Relaxed structures from a DFT study of an adlayer of NO on W(110)

They can include metastable forms and reference structures, such as a clean host or a free molecule. Learned potentials proposed many of the starting structures, and made any amorphous part.

A slab (N8O8W64), relaxed in rev-vdW-DF2 with the first 32 atoms held:
80
Lattice="10.9878 0 0 -3.6626 10.3594 0 0 0 22.5" pbc="T T F"
W 0 0 6
W 2.747 0 6
W 5.494 0 6
W 8.241 0 6
W -0.916 2.59 6
W 1.831 2.59 6
W 4.578 2.59 6
W 7.325 2.59 6
W -1.831 5.18 6
W 0.916 5.18 6
W 3.663 5.18 6
W 6.41 5.18 6
W -2.747 7.769 6
W 0 7.769 6
W 2.747 7.769 6
W 5.494 7.769 6
W 0.916 1.295 8.243
W 3.663 1.295 8.243
W 6.41 1.295 8.243
W 9.156 1.295 8.243
W 0 3.885 8.243
W 2.747 3.885 8.243
W 5.494 3.885 8.243
W 8.241 3.885 8.243
W -0.916 6.475 8.243
W 1.831 6.475 8.243
W 4.578 6.475 8.243
W 7.325 6.475 8.243
W -1.831 9.064 8.243
W 0.916 9.064 8.243
W 3.663 9.064 8.243
W 6.41 9.064 8.243
W 2.743 0.007 10.445
W 1.833 2.591 10.45
W 0.919 5.179 10.449
W 6.41 5.18 10.448
W -0.001 7.769 10.448
W 5.495 0.008 10.496
W 4.579 2.6 10.513
W 7.316 2.575 10.46
W 10.068 2.58 10.505
W 3.672 5.188 10.515
W 9.151 5.168 10.511
W 2.762 7.764 10.486
W 5.482 7.775 10.462
W 8.235 7.76 10.518
W 7.327 10.346 10.51
W 4.575 10.355 10.456
W 0.869 9.12 12.642
W 9.138 1.419 12.727
W 0.068 3.824 12.748
W 5.556 3.766 12.748
W -0.847 6.41 12.749
W 1.779 6.545 12.743
W 0.995 1.23 12.753
W 6.479 1.186 12.751
W 3.608 1.36 12.766
W 2.698 3.941 12.764
W 8.195 4 12.754
W 4.632 6.369 12.755
W 7.28 6.589 12.756
W -1.76 9.009 12.769
W 3.718 8.963 12.779
W 6.379 9.183 12.754
N 9.485 2.996 13.948
N 10.387 0.402 13.956
N 5.206 2.188 13.965
N 4.28 4.783 13.952
N 8.56 5.58 13.957
N 3.347 7.369 13.958
N 7.645 8.164 13.964
N 2.113 9.818 13.963
O 3.255 10.3 14.517
O 0.478 0.952 14.653
O 4.137 1.635 14.672
O -0.426 3.536 14.654
O 3.198 4.246 14.66
O -1.345 6.123 14.651
O 2.241 6.88 14.658
O -2.262 8.714 14.664

A slab (N8O8W64), relaxed in rev-vdW-DF2 with the first 32 atoms held:
80
Lattice="10.9878 0 0 -3.6626 10.3594 0 0 0 22.5" pbc="T T F"
W 0 0 6
W 2.747 0 6
W 5.494 0 6
W 8.241 0 6
W -0.916 2.59 6
W 1.831 2.59 6
W 4.578 2.59 6
W 7.325 2.59 6
W -1.831 5.18 6
W 0.916 5.18 6
W 3.663 5.18 6
W 6.41 5.18 6
W -2.747 7.769 6
W 0 7.769 6
W 2.747 7.769 6
W 5.494 7.769 6
W 0.916 1.295 8.243
W 3.663 1.295 8.243
W 6.41 1.295 8.243
W 9.156 1.295 8.243
W 0 3.885 8.243
W 2.747 3.885 8.243
W 5.494 3.885 8.243
W 8.241 3.885 8.243
W -0.916 6.475 8.243
W 1.831 6.475 8.243
W 4.578 6.475 8.243
W 7.325 6.475 8.243
W -1.831 9.064 8.243
W 0.916 9.064 8.243
W 3.663 9.064 8.243
W 6.41 9.064 8.243
W 2.746 -0.001 10.445
W 8.238 0 10.431
W 6.417 5.184 10.445
W -0.897 2.598 10.511
W 1.838 2.584 10.475
W 4.587 2.588 10.497
W 7.35 2.596 10.512
W -1.829 5.188 10.462
W 0.918 5.176 10.46
W 3.666 5.184 10.466
W -2.724 7.76 10.516
W 0.002 7.777 10.507
W 2.758 7.763 10.509
W 5.504 7.769 10.477
W 1.849 10.344 10.454
W 7.321 10.354 10.465
W 6.351 9.081 12.634
W 6.538 1.202 12.712
W 9.256 1.24 12.742
W 1.036 1.28 12.722
W 3.744 1.262 12.711
W 5.452 3.821 12.728
W 4.648 6.359 12.717
W -0.093 3.896 12.773
W 2.669 3.91 12.846
W 8.153 3.89 12.773
W -0.838 6.449 12.754
W 1.836 6.517 12.751
W 7.321 6.467 12.774
W 3.671 9.046 12.785
W -1.933 9.082 12.783
W 0.844 9.075 12.753
N 6.804 2.948 13.945
N 1.271 2.983 13.976
N 4.097 2.959 13.952
N 9.533 2.996 13.956
N 3.1 5.543 13.968
N 2.189 8.099 13.952
N -0.545 8.257 13.979
N 7.627 8.252 13.975
O 6.642 1.746 14.63
O 3.906 1.765 14.64
O 9.379 1.796 14.648
O 4.219 6.032 14.647
O 1.12 1.776 14.653
O -0.645 7.044 14.662
O 7.468 7.029 14.669
O 3.231 8.676 14.692

A slab (N10O10W64), relaxed in rev-vdW-DF2 with the first 32 atoms held:
84
Lattice="10.9878 0 0 -3.6626 10.3594 0 0 0 22.5" pbc="T T F"
W 0 0 6
W 2.747 0 6
W 5.494 0 6
W 8.241 0 6
W -0.916 2.59 6
W 1.831 2.59 6
W 4.578 2.59 6
W 7.325 2.59 6
W -1.831 5.18 6
W 0.916 5.18 6
W 3.663 5.18 6
W 6.41 5.18 6
W -2.747 7.769 6
W 0 7.769 6
W 2.747 7.769 6
W 5.494 7.769 6
W 0.916 1.295 8.243
W 3.663 1.295 8.243
W 6.41 1.295 8.243
W 9.156 1.295 8.243
W 0 3.885 8.243
W 2.747 3.885 8.243
W 5.494 3.885 8.243
W 8.241 3.885 8.243
W -0.916 6.475 8.243
W 1.831 6.475 8.243
W 4.578 6.475 8.243
W 7.325 6.475 8.243
W -1.831 9.064 8.243
W 0.916 9.064 8.243
W 3.663 9.064 8.243
W 6.41 9.064 8.243
W 0.909 5.188 10.445
W 3.647 5.19 10.445
W 8.233 0.003 10.474
W -0.914 2.593 10.512
W 1.856 2.585 10.505
W 4.592 2.592 10.515
W 7.345 2.589 10.482
W -1.833 5.193 10.475
W 6.398 5.189 10.465
W -2.727 7.751 10.512
W 0.006 7.751 10.467
W 2.745 7.766 10.457
W 5.479 7.784 10.484
W -0.888 10.342 10.457
W 1.843 10.347 10.46
W -3.655 10.356 10.48
W 6.409 9.104 12.645
W 1.041 1.225 12.697
W 6.508 1.304 12.667
W -0.057 3.837 12.704
W 2.642 3.869 12.742
W 5.385 3.888 12.749
W 1.803 6.437 12.741
W 4.562 6.479 12.727
W 0.93 9.063 12.718
W 3.779 1.257 12.769
W 8.141 3.963 12.83
W -0.879 6.371 12.762
W 7.284 6.577 12.755
W -1.803 9.021 12.781
W 3.654 9.069 12.776
W 9.226 1.312 12.987
N 1.285 2.962 13.936
N 4.008 3.014 13.957
N 6.735 2.997 13.951
N 9.585 3.115 13.992
N 8.534 5.598 13.981
N 7.63 8.183 13.963
N 5.15 9.918 13.97
O 1.138 1.769 14.631
O 6.615 1.779 14.616
N 1.74 6.231 14.613
N 4.921 6.405 14.577
N 0.822 9.287 14.594
O 3.876 1.818 14.666
O -1.348 6.075 14.684
O -2.285 8.721 14.688
O 4.09 9.359 14.701
O 9.394 2.021 14.82
O 5.095 6.404 15.738
O 1.673 6.112 15.776
O 0.771 9.424 15.751

A slab (N10O10W64), relaxed in rev-vdW-DF2 with the first 32 atoms held:
84
Lattice="10.9878 0 0 -3.6626 10.3594 0 0 0 22.5" pbc="T T F"
W 0 0 6
W 2.747 0 6
W 5.494 0 6
W 8.241 0 6
W -0.916 2.59 6
W 1.831 2.59 6
W 4.578 2.59 6
W 7.325 2.59 6
W -1.831 5.18 6
W 0.916 5.18 6
W 3.663 5.18 6
W 6.41 5.18 6
W -2.747 7.769 6
W 0 7.769 6
W 2.747 7.769 6
W 5.494 7.769 6
W 0.916 1.295 8.243
W 3.663 1.295 8.243
W 6.41 1.295 8.243
W 9.156 1.295 8.243
W 0 3.885 8.243
W 2.747 3.885 8.243
W 5.494 3.885 8.243
W 8.241 3.885 8.243
W -0.916 6.475 8.243
W 1.831 6.475 8.243
W 4.578 6.475 8.243
W 7.325 6.475 8.243
W -1.831 9.064 8.243
W 0.916 9.064 8.243
W 3.663 9.064 8.243
W 6.41 9.064 8.243
W 2.728 7.765 10.443
W 8.222 7.765 10.443
W 2.747 0.021 10.477
W 8.241 0.021 10.477
W -0.896 2.581 10.484
W 1.826 2.581 10.477
W 4.598 2.581 10.484
W 7.32 2.581 10.478
W 0.918 5.172 10.512
W 3.661 5.182 10.484
W 6.411 5.172 10.512
W 9.154 5.182 10.484
W -0.01 7.772 10.456
W 5.484 7.772 10.456
W -3.653 10.346 10.466
W 1.841 10.346 10.466
W 3.724 1.289 12.626
W 9.218 1.289 12.625
W 0.106 3.92 12.748
W 5.6 3.92 12.748
W -1.029 6.49 12.732
W 1.73 6.505 12.725
W 4.465 6.49 12.732
W 7.224 6.506 12.725
W -1.792 9.04 12.654
W 3.702 9.04 12.654
W 2.844 3.868 12.85
W 0.939 9.082 12.779
W 6.433 9.082 12.78
W 8.337 3.869 12.85
W 0.957 1.279 13.028
W 6.451 1.279 13.028
N 4.9 0.387 14.01
N 10.394 0.386 14.01
N 2.591 2.228 13.997
N 8.085 2.228 13.998
N -1.251 4.805 13.97
N 1.442 4.798 13.984
N 4.243 4.805 13.97
N 6.936 4.799 13.984
N -1.751 8.92 14.531
N 3.743 8.92 14.531
O -1.098 6.012 14.657
O 1.612 6.005 14.654
O 4.396 6.011 14.657
O 7.105 6.005 14.654
O 1.018 9.552 14.717
O 6.512 9.552 14.717
O 1.635 1.672 14.843
O 7.129 1.672 14.844
O -1.729 8.829 15.689
O 3.766 8.829 15.689

A slab (N10O10W64), relaxed in rev-vdW-DF2 with the first 32 atoms held:
84
Lattice="10.9878 0 0 -3.6626 10.3594 0 0 0 22.5" pbc="T T F"
W 0 0 6
W 2.747 0 6
W 5.494 0 6
W 8.241 0 6
W -0.916 2.59 6
W 1.831 2.59 6
W 4.578 2.59 6
W 7.325 2.59 6
W -1.831 5.18 6
W 0.916 5.18 6
W 3.663 5.18 6
W 6.41 5.18 6
W -2.747 7.769 6
W 0 7.769 6
W 2.747 7.769 6
W 5.494 7.769 6
W 0.916 1.295 8.243
W 3.663 1.295 8.243
W 6.41 1.295 8.243
W 9.156 1.295 8.243
W 0 3.885 8.243
W 2.747 3.885 8.243
W 5.494 3.885 8.243
W 8.241 3.885 8.243
W -0.916 6.475 8.243
W 1.831 6.475 8.243
W 4.578 6.475 8.243
W 7.325 6.475 8.243
W -1.831 9.064 8.243
W 0.916 9.064 8.243
W 3.663 9.064 8.243
W 6.41 9.064 8.243
W 0.902 5.187 10.447
W -0.893 10.354 10.447
W 0.012 0.001 10.48
W -0.91 2.589 10.522
W 1.85 2.595 10.514
W 4.589 2.603 10.514
W 7.348 2.587 10.473
W -1.817 5.187 10.466
W 3.645 5.202 10.455
W 6.399 5.193 10.47
W -2.731 7.753 10.47
W 0 7.758 10.455
W 2.738 7.771 10.469
W 5.478 7.788 10.519
W 1.837 10.347 10.461
W 4.591 10.353 10.481
W 7.328 6.455 12.638
W 1.037 1.252 12.727
W 6.501 1.316 12.652
W -0.066 3.848 12.724
W 1.808 6.462 12.731
W -1.82 9.029 12.725
W 0.931 9.079 12.726
W 3.77 1.268 12.758
W 2.632 3.884 12.751
W 5.364 3.909 12.751
W 8.145 3.907 12.824
W -0.912 6.423 12.767
W 4.551 6.5 12.753
W 6.441 8.97 12.764
W 3.622 9.136 12.764
W 9.243 1.263 12.976
N 6.725 2.985 13.941
N 1.282 2.993 13.958
N 4.002 3.03 13.959
N 9.579 3.067 13.992
N 8.528 5.565 13.98
N 6.097 7.343 13.953
N 5.155 9.887 13.973
O 6.606 1.774 14.611
N 2.098 6.396 14.597
N -2.065 9.004 14.593
N 1.124 9.427 14.574
O 1.134 1.798 14.652
O 3.864 1.832 14.659
O -1.344 6.034 14.684
O 5.055 6.766 14.678
O 4.075 9.373 14.693
O 9.397 1.967 14.815
O 1.251 9.648 15.714
O 2.263 6.391 15.755
O -2.188 8.977 15.756

A slab (N12O12W64), relaxed in rev-vdW-DF2 with the first 32 atoms held:
88
Lattice="10.9878 0 0 -3.6626 10.3594 0 0 0 22.5" pbc="T T F"
W 0 0 6
W 2.747 0 6
W 5.494 0 6
W 8.241 0 6
W -0.916 2.59 6
W 1.831 2.59 6
W 4.578 2.59 6
W 7.325 2.59 6
W -1.831 5.18 6
W 0.916 5.18 6
W 3.663 5.18 6
W 6.41 5.18 6
W -2.747 7.769 6
W 0 7.769 6
W 2.747 7.769 6
W 5.494 7.769 6
W 0.916 1.295 8.243
W 3.663 1.295 8.243
W 6.41 1.295 8.243
W 9.156 1.295 8.243
W 0 3.885 8.243
W 2.747 3.885 8.243
W 5.494 3.885 8.243
W 8.241 3.885 8.243
W -0.916 6.475 8.243
W 1.831 6.475 8.243
W 4.578 6.475 8.243
W 7.325 6.475 8.243
W -1.831 9.064 8.243
W 0.916 9.064 8.243
W 3.663 9.064 8.243
W 6.41 9.064 8.243
W 0.899 5.189 10.447
W 3.661 5.18 10.447
W 2.771 7.763 10.441
W 2.756 0.008 10.5
W 5.49 0.002 10.492
W 1.847 2.562 10.473
W 4.595 2.575 10.53
W 7.302 2.588 10.495
W 10.056 2.605 10.471
W -1.819 5.184 10.505
W 6.441 5.169 10.466
W -2.719 7.755 10.487
W 0.01 7.774 10.513
W 5.524 7.769 10.453
W -3.652 10.353 10.482
W 4.558 10.358 10.465
W 9.045 1.34 12.601
W 0.035 3.842 12.647
W 2.718 3.89 12.658
W 5.471 3.933 12.686
W 1.898 6.452 12.667
W 4.651 6.457 12.69
W 7.4 6.506 12.701
W 0.993 8.999 12.748
W 3.686 9.005 12.673
W 0.83 1.283 12.771
W -1.815 9.039 12.809
W 6.383 9.091 12.77
W 3.586 1.224 12.895
W 6.371 1.219 12.931
W 8.252 3.876 13.009
W -0.756 6.514 13.002
N 4.076 2.996 13.881
N -1.19 4.799 13.95
N 2.099 0.282 14.004
N 10.302 0.42 13.951
N 6.689 3.026 13.966
N 7.724 8.131 13.956
N -0.362 8.294 14.05
N 2.449 9.792 14.139
N 0.604 2.8 14.25
N 4.891 8.576 14.231
N 5.048 5.801 14.426
N 2.111 6.418 14.547
O 9.315 1.074 14.623
O 3.149 3.67 14.645
O 7.608 6.935 14.66
O 3.13 0.73 14.8
O 6.482 1.94 14.785
O 8.918 4.216 14.853
O -0.598 7.199 14.858
O 0.634 2.746 15.444
O 4.954 8.52 15.435
O 2.339 9.726 15.364
O 5.188 5.586 15.571
O 2.235 6.395 15.704

A slab (N12O12W64), relaxed in rev-vdW-DF2 with the first 32 atoms held:
88
Lattice="10.9878 0 0 -3.6626 10.3594 0 0 0 22.5" pbc="T T F"
W 0 0 6
W 2.747 0 6
W 5.494 0 6
W 8.241 0 6
W -0.916 2.59 6
W 1.831 2.59 6
W 4.578 2.59 6
W 7.325 2.59 6
W -1.831 5.18 6
W 0.916 5.18 6
W 3.663 5.18 6
W 6.41 5.18 6
W -2.747 7.769 6
W 0 7.769 6
W 2.747 7.769 6
W 5.494 7.769 6
W 0.916 1.295 8.243
W 3.663 1.295 8.243
W 6.41 1.295 8.243
W 9.156 1.295 8.243
W 0 3.885 8.243
W 2.747 3.885 8.243
W 5.494 3.885 8.243
W 8.241 3.885 8.243
W -0.916 6.475 8.243
W 1.831 6.475 8.243
W 4.578 6.475 8.243
W 7.325 6.475 8.243
W -1.831 9.064 8.243
W 0.916 9.064 8.243
W 3.663 9.064 8.243
W 6.41 9.064 8.243
W 0.916 5.179 10.449
W 2.758 7.752 10.44
W 2.748 0.002 10.485
W 8.219 0.018 10.502
W 10.983 0.007 10.47
W 1.852 2.565 10.473
W 4.585 2.554 10.475
W 7.307 2.598 10.491
W 10.052 2.612 10.494
W -1.823 5.209 10.518
W 3.689 5.162 10.462
W 6.458 5.186 10.486
W -2.74 7.771 10.51
W -0.007 7.761 10.484
W 5.517 7.766 10.485
W 1.808 10.337 10.466
W 5.601 3.812 12.63
W 8.904 1.506 12.722
W 0.075 3.88 12.661
W 2.787 3.881 12.671
W 1.881 6.431 12.668
W 4.604 6.44 12.669
W 0.947 8.941 12.742
W 3.668 8.998 12.695
W 6.359 9.191 12.743
W 0.819 1.322 12.757
W -1.821 9.082 12.788
W 6.243 1.024 12.873
W 3.598 1.252 12.877
W 8.412 4.127 12.947
W 7.327 6.615 12.926
W -0.789 6.526 13.003
N 7.158 2.62 13.618
N 10.274 0.534 13.88
N 4.2 3.007 13.894
N 5.907 5.399 13.895
N 2.095 0.331 13.974
N 7.719 8.341 13.997
N -1.034 4.837 14.059
N -0.417 8.321 14.055
N 0.754 2.799 14.221
N 4.901 8.742 14.243
N 2.303 9.617 14.173
N 2.046 6.35 14.549
O 3.29 3.713 14.635
O 4.928 6.009 14.64
O 9.37 1.16 14.679
O 6.672 1.878 14.698
O 3.108 0.788 14.781
O 7.522 7.235 14.805
O 8.947 4.32 14.86
O -0.668 7.251 14.867
O 0.816 2.786 15.42
O 5.005 8.693 15.435
O 2.26 9.635 15.402
O 2.163 6.302 15.703

A slab (N12O12W64), relaxed in rev-vdW-DF2 with the first 32 atoms held:
88
Lattice="10.9878 0 0 -3.6626 10.3594 0 0 0 22.5" pbc="T T F"
W 0 0 6
W 2.747 0 6
W 5.494 0 6
W 8.241 0 6
W -0.916 2.59 6
W 1.831 2.59 6
W 4.578 2.59 6
W 7.325 2.59 6
W -1.831 5.18 6
W 0.916 5.18 6
W 3.663 5.18 6
W 6.41 5.18 6
W -2.747 7.769 6
W 0 7.769 6
W 2.747 7.769 6
W 5.494 7.769 6
W 0.916 1.295 8.243
W 3.663 1.295 8.243
W 6.41 1.295 8.243
W 9.156 1.295 8.243
W 0 3.885 8.243
W 2.747 3.885 8.243
W 5.494 3.885 8.243
W 8.241 3.885 8.243
W -0.916 6.475 8.243
W 1.831 6.475 8.243
W 4.578 6.475 8.243
W 7.325 6.475 8.243
W -1.831 9.064 8.243
W 0.916 9.064 8.243
W 3.663 9.064 8.243
W 6.41 9.064 8.243
W 7.315 2.586 10.441
W 0.007 0.005 10.488
W 8.236 0.003 10.477
W 1.837 2.57 10.454
W 4.575 2.567 10.451
W 10.059 2.609 10.47
W 0.905 5.173 10.473
W 3.669 5.185 10.464
W 6.417 5.17 10.507
W 9.139 5.193 10.503
W -2.741 7.76 10.524
W -0.005 7.763 10.506
W 2.752 7.777 10.463
W 5.513 7.772 10.506
W 1.84 10.343 10.462
W -0.897 10.356 10.476
W 5.517 3.844 12.648
W 3.664 1.188 12.734
W 6.394 1.348 12.726
W 9.052 1.405 12.653
W 2.802 3.831 12.689
W 0.034 3.86 12.704
W 1.861 6.4 12.684
W 4.584 6.484 12.691
W 0.873 1.337 12.756
W 8.267 3.907 12.751
W 0.97 8.976 12.771
W -1.792 9.098 12.812
W 3.664 9.051 12.769
W 6.396 9.174 12.778
W 7.328 6.604 12.939
W -0.842 6.489 13.002
N 5.905 5.389 13.911
N 2.199 0.39 13.968
N 10.382 0.523 13.959
N -1.283 4.755 13.966
N -0.4 8.275 14.044
N 7.763 8.32 14.015
N 0.866 2.933 14.246
N 4.947 8.828 14.285
N 2.325 9.12 14.308
N 3.656 3.602 14.365
N 2.006 6.109 14.546
O 9.426 1.218 14.648
N 6.39 1.652 14.595
O 4.946 6.074 14.647
O 3.282 0.861 14.691
O 8.632 4.204 14.692
O 7.547 7.209 14.818
O -0.656 7.191 14.856
O 1.012 2.86 15.442
O 3.947 3.523 15.507
O 5.059 8.752 15.476
O 2.282 9.131 15.515
O 2.091 5.987 15.703
O 6.415 1.762 15.756

A slab (N12O12W64), relaxed in rev-vdW-DF2 with the first 32 atoms held:
88
Lattice="10.9878 0 0 -3.6626 10.3594 0 0 0 22.5" pbc="T T F"
W 0 0 6
W 2.747 0 6
W 5.494 0 6
W 8.241 0 6
W -0.916 2.59 6
W 1.831 2.59 6
W 4.578 2.59 6
W 7.325 2.59 6
W -1.831 5.18 6
W 0.916 5.18 6
W 3.663 5.18 6
W 6.41 5.18 6
W -2.747 7.769 6
W 0 7.769 6
W 2.747 7.769 6
W 5.494 7.769 6
W 0.916 1.295 8.243
W 3.663 1.295 8.243
W 6.41 1.295 8.243
W 9.156 1.295 8.243
W 0 3.885 8.243
W 2.747 3.885 8.243
W 5.494 3.885 8.243
W 8.241 3.885 8.243
W -0.916 6.475 8.243
W 1.831 6.475 8.243
W 4.578 6.475 8.243
W 7.325 6.475 8.243
W -1.831 9.064 8.243
W 0.916 9.064 8.243
W 3.663 9.064 8.243
W 6.41 9.064 8.243
W 2.783 7.728 10.445
W 8.2 0.041 10.511
W 10.975 0.027 10.481
W 4.581 2.544 10.476
W 1.827 2.557 10.484
W 7.279 2.616 10.514
W 10.04 2.616 10.507
W 3.691 5.139 10.477
W -1.832 5.22 10.516
W 0.903 5.181 10.462
W 6.455 5.187 10.478
W -2.712 7.808 10.453
W 0.022 7.758 10.498
W 5.529 7.752 10.493
W 1.827 10.32 10.465
W -0.916 10.356 10.452
W 5.432 3.688 12.743
W 0.004 3.878 12.676
W 2.702 3.856 12.657
W 4.693 6.348 12.731
W 1.936 6.39 12.694
W 0.978 8.898 12.742
W 3.709 8.921 12.673
W -1.78 9.122 12.748
W 6.368 9.26 12.69
W 3.615 1.136 12.76
W 0.779 1.34 12.843
W 8.873 1.54 12.756
W 7.518 6.798 12.772
W 8.295 4.154 12.93
W 6.258 0.93 12.957
W -0.781 6.528 13.025
N 6.422 5.266 13.455
N 7.101 2.578 13.646
N 10.21 0.528 13.923
N 4.013 2.83 13.881
N 2.124 0.388 13.995
N -1.131 4.834 14.05
N -0.405 8.321 14.047
N 7.712 8.443 13.977
N 4.802 8.005 14.121
N 2.457 9.609 14.184
N 0.632 2.792 14.28
O 5.45 5.151 14.451
O 3.175 3.584 14.64
N 2.038 6.347 14.581
O 9.298 1.152 14.718
O 7.563 7.31 14.728
O 3.135 0.603 14.821
O 6.63 1.847 14.756
O 8.867 4.372 14.872
O -0.671 7.256 14.873
O 4.981 7.98 15.325
O 2.359 9.509 15.411
O 0.659 2.836 15.479
O 2.116 6.308 15.742

A slab (N16O16W64), relaxed in rev-vdW-DF2 with the first 32 atoms held:
96
Lattice="10.9878 0 0 -3.6626 10.3594 0 0 0 22.5" pbc="T T F"
W 0 0 6
W 2.747 0 6
W 5.494 0 6
W 8.241 0 6
W -0.916 2.59 6
W 1.831 2.59 6
W 4.578 2.59 6
W 7.325 2.59 6
W -1.831 5.18 6
W 0.916 5.18 6
W 3.663 5.18 6
W 6.41 5.18 6
W -2.747 7.769 6
W 0 7.769 6
W 2.747 7.769 6
W 5.494 7.769 6
W 0.916 1.295 8.243
W 3.663 1.295 8.243
W 6.41 1.295 8.243
W 9.156 1.295 8.243
W 0 3.885 8.243
W 2.747 3.885 8.243
W 5.494 3.885 8.243
W 8.241 3.885 8.243
W -0.916 6.475 8.243
W 1.831 6.475 8.243
W 4.578 6.475 8.243
W 7.325 6.475 8.243
W -1.831 9.064 8.243
W 0.916 9.064 8.243
W 3.663 9.064 8.243
W 6.41 9.064 8.243
W 2.745 0.001 10.482
W 5.492 0.001 10.482
W 8.239 0.001 10.482
W 10.986 0.001 10.482
W 1.83 2.591 10.482
W 4.576 2.591 10.482
W 7.324 2.591 10.482
W 10.07 2.591 10.482
W 0.914 5.181 10.483
W 3.661 5.181 10.482
W 6.408 5.181 10.482
W 9.155 5.18 10.482
W -0.002 7.77 10.482
W 2.746 7.77 10.482
W 5.492 7.771 10.482
W 8.239 7.77 10.483
W 0.913 1.296 12.742
W 3.66 1.297 12.742
W 6.407 1.297 12.742
W 9.153 1.296 12.742
W -0.002 3.886 12.742
W 2.745 3.886 12.743
W 5.491 3.887 12.742
W 8.238 3.886 12.743
W -0.918 6.476 12.743
W 1.829 6.476 12.742
W 4.576 6.476 12.742
W 7.323 6.476 12.743
W -1.833 9.066 12.743
W 0.913 9.066 12.742
W 3.66 9.066 12.743
W 6.407 9.066 12.742
N 2.287 1.294 14.284
N 5.033 1.294 14.284
N 7.78 1.297 14.284
N 10.528 1.296 14.284
N 1.372 3.885 14.284
N 4.118 3.885 14.284
N 6.865 3.887 14.284
N 9.612 3.886 14.284
N 0.456 6.475 14.284
N 3.203 6.475 14.283
N 5.95 6.477 14.284
N 8.697 6.476 14.284
N -0.46 9.065 14.284
N 2.288 9.065 14.284
N 5.034 9.066 14.284
N 7.78 9.066 14.284
O 2.287 1.294 15.487
O 5.034 1.293 15.487
O 7.78 1.297 15.487
O 10.527 1.297 15.487
O 1.372 3.884 15.487
O 4.118 3.884 15.487
O 6.865 3.888 15.487
O 9.612 3.887 15.488
O 0.456 6.474 15.487
O 3.203 6.473 15.487
O 5.949 6.478 15.487
O 8.697 6.477 15.488
O -0.459 9.064 15.488
O 2.288 9.064 15.487
O 5.034 9.067 15.487
O 7.78 9.066 15.488

A slab (N16O16W64), relaxed in rev-vdW-DF2 with the first 32 atoms held:
96
Lattice="10.9878 0 0 -3.6626 10.3594 0 0 0 22.5" pbc="T T F"
W 0 0 6
W 2.747 0 6
W 5.494 0 6
W 8.241 0 6
W -0.916 2.59 6
W 1.831 2.59 6
W 4.578 2.59 6
W 7.325 2.59 6
W -1.831 5.18 6
W 0.916 5.18 6
W 3.663 5.18 6
W 6.41 5.18 6
W -2.747 7.769 6
W 0 7.769 6
W 2.747 7.769 6
W 5.494 7.769 6
W 0.916 1.295 8.243
W 3.663 1.295 8.243
W 6.41 1.295 8.243
W 9.156 1.295 8.243
W 0 3.885 8.243
W 2.747 3.885 8.243
W 5.494 3.885 8.243
W 8.241 3.885 8.243
W -0.916 6.475 8.243
W 1.831 6.475 8.243
W 4.578 6.475 8.243
W 7.325 6.475 8.243
W -1.831 9.064 8.243
W 0.916 9.064 8.243
W 3.663 9.064 8.243
W 6.41 9.064 8.243
W 0.007 0.005 10.483
W 2.754 0.005 10.483
W 5.501 0.005 10.483
W 8.248 0.005 10.483
W 1.809 2.593 10.486
W 4.556 2.593 10.485
W 7.303 2.593 10.485
W 10.05 2.593 10.486
W 0.898 5.186 10.488
W 3.645 5.186 10.488
W 6.391 5.185 10.488
W 9.139 5.186 10.488
W -2.744 7.777 10.468
W 0.003 7.777 10.468
W 2.75 7.777 10.468
W 5.497 7.777 10.468
W 0.901 1.285 12.749
W 3.647 1.284 12.748
W 6.395 1.284 12.749
W 9.141 1.285 12.749
W -0.119 3.865 12.75
W 2.628 3.866 12.748
W 5.375 3.865 12.749
W 8.122 3.865 12.749
W -0.894 6.506 12.704
W 1.853 6.506 12.704
W 4.6 6.506 12.704
W 7.347 6.506 12.704
W -1.82 9.083 12.716
W 0.927 9.083 12.716
W 3.674 9.083 12.716
W 6.421 9.083 12.716
N 2.24 1.09 14.279
N 4.987 1.089 14.279
N 7.734 1.09 14.279
N 10.481 1.091 14.279
N 1.204 3.563 14.262
N 3.952 3.564 14.262
N 6.699 3.565 14.262
N 9.446 3.565 14.262
N -0.167 6.076 14.417
N 2.58 6.075 14.417
N 5.327 6.077 14.417
N 8.074 6.077 14.417
N -1.199 8.728 14.48
N 1.547 8.726 14.48
N 4.294 8.727 14.48
N 7.041 8.729 14.48
O 2.286 1.083 15.483
O 5.032 1.081 15.483
O 7.779 1.083 15.484
O 10.527 1.084 15.484
O 1.223 3.482 15.469
O 3.969 3.483 15.469
O 6.716 3.483 15.47
O 9.463 3.484 15.469
O -0.014 5.946 15.582
O 2.733 5.944 15.582
O 5.48 5.947 15.583
O 8.227 5.947 15.582
O -1.051 8.652 15.645
O 1.696 8.65 15.645
O 4.442 8.651 15.645
O 7.19 8.655 15.646
